Relaxed structures: Cs2Rb2OBr2

In Cs2Rb2OBr2, a fraction x of the Br atoms was replaced by I. Every composition used one cell of 7 atoms with 2 of these sites, and the atoms and the lattice relaxed.

Cs2Rb2OBr2 (I4/mmm), relaxed in mBEEF (VASP):
{"group": "I4/mmm", "cell": {"a": 5.576, "c": 18.149}, "sites": [["Br", "4e", 0, 0, 0.3657], ["Cs", "4e", 0, 0, 0.1531], ["O", "2a", 0, 0, 0], ["Rb", "4c", 0, 0.5, 0]]}

Cs2Rb2OBr2 (I4/mmm), relaxed in r2SCAN+D3(BJ)-ATM (our DFT code):
{"group": "I4/mmm", "cell": {"a": 5.478, "c": 17.833}, "sites": [["Br", "4e", 0, 0, 0.3668], ["Cs", "4e", 0, 0, 0.1543], ["O", "2a", 0, 0, 0], ["Rb", "4c", 0, 0.5, 0]]}

Cs2Rb2OBr2 (I4/mmm), relaxed in optB88-vdW (SIESTA):
{"group": "I4/mmm", "cell": {"a": 5.402, "c": 17.656}, "sites": [["Br", "4e", 0, 0, 0.3655], ["Cs", "4e", 0, 0, 0.1565], ["O", "2a", 0, 0, 0], ["Rb", "4c", 0, 0.5, 0]]}

Cs2Rb2OIBr (I4mm), relaxed in PBEsol (our DFT code):
{"group": "I4mm", "cell": {"a": 5.536, "c": 18.24}, "sites": [["Br", "2a", 0, 0, 0.3699], ["Cs", "2a", 0, 0, 0.1498], ["Cs", "2a", 0, 0, 0.8512], ["I", "2a", 0, 0, 0.6365], ["O", "2a", 0, 0, 0], ["Rb", "4b", 0, 0.5, 0.4963]]}

Cs2Rb2OIBr (I4mm), relaxed in mBEEF (VASP):
{"group": "I4mm", "cell": {"a": 5.666, "c": 18.649}, "sites": [["Br", "2a", 0, 0, 0.3682], ["Cs", "2a", 0, 0, 0.15], ["Cs", "2a", 0, 0, 0.8516], ["I", "2a", 0, 0, 0.638], ["O", "2a", 0, 0, 0.9997], ["Rb", "4b", 0, 0.5, 0.4962]]}

Cs2Rb2OIBr (I4mm), relaxed in r2SCAN+D3(BJ)-ATM (our DFT code):
{"group": "I4mm", "cell": {"a": 5.56, "c": 18.315}, "sites": [["Br", "2a", 0, 0, 0.3683], ["Cs", "2a", 0, 0, 0.1517], ["Cs", "2a", 0, 0, 0.8506], ["I", "2a", 0, 0, 0.6368], ["O", "2a", 0, 0, 0.0004], ["Rb", "4b", 0, 0.5, 0.4961]]}

Cs2Rb2OIBr (I4mm), relaxed in optB88-vdW (SIESTA):
{"group": "I4mm", "cell": {"a": 5.484, "c": 18.075}, "sites": [["Br", "2a", 0, 0, 0.3663], ["Cs", "2a", 0, 0, 0.1553], ["Cs", "2a", 0, 0, 0.8483], ["I", "2a", 0, 0, 0.6372], ["O", "2a", 0, 0, 0.0009], ["Rb", "4b", 0, 0.5, 0.496]]}

Cs2Rb2OI2 (I4/mmm), relaxed in PBEsol (our DFT code):
{"group": "I4/mmm", "cell": {"a": 5.605, "c": 18.601}, "sites": [["Cs", "4e", 0, 0, 0.1468], ["I", "4e", 0, 0, 0.3642], ["O", "2a", 0, 0, 0], ["Rb", "4c", 0, 0.5, 0]]}

Cs2Rb2OI2 (I4/mmm), relaxed in r2SCAN+D3(BJ)-ATM (our DFT code):
{"group": "I4/mmm", "cell": {"a": 5.636, "c": 18.708}, "sites": [["Cs", "4e", 0, 0, 0.1477], ["I", "4e", 0, 0, 0.3632], ["O", "2a", 0, 0, 0], ["Rb", "4c", 0, 0.5, 0]]}
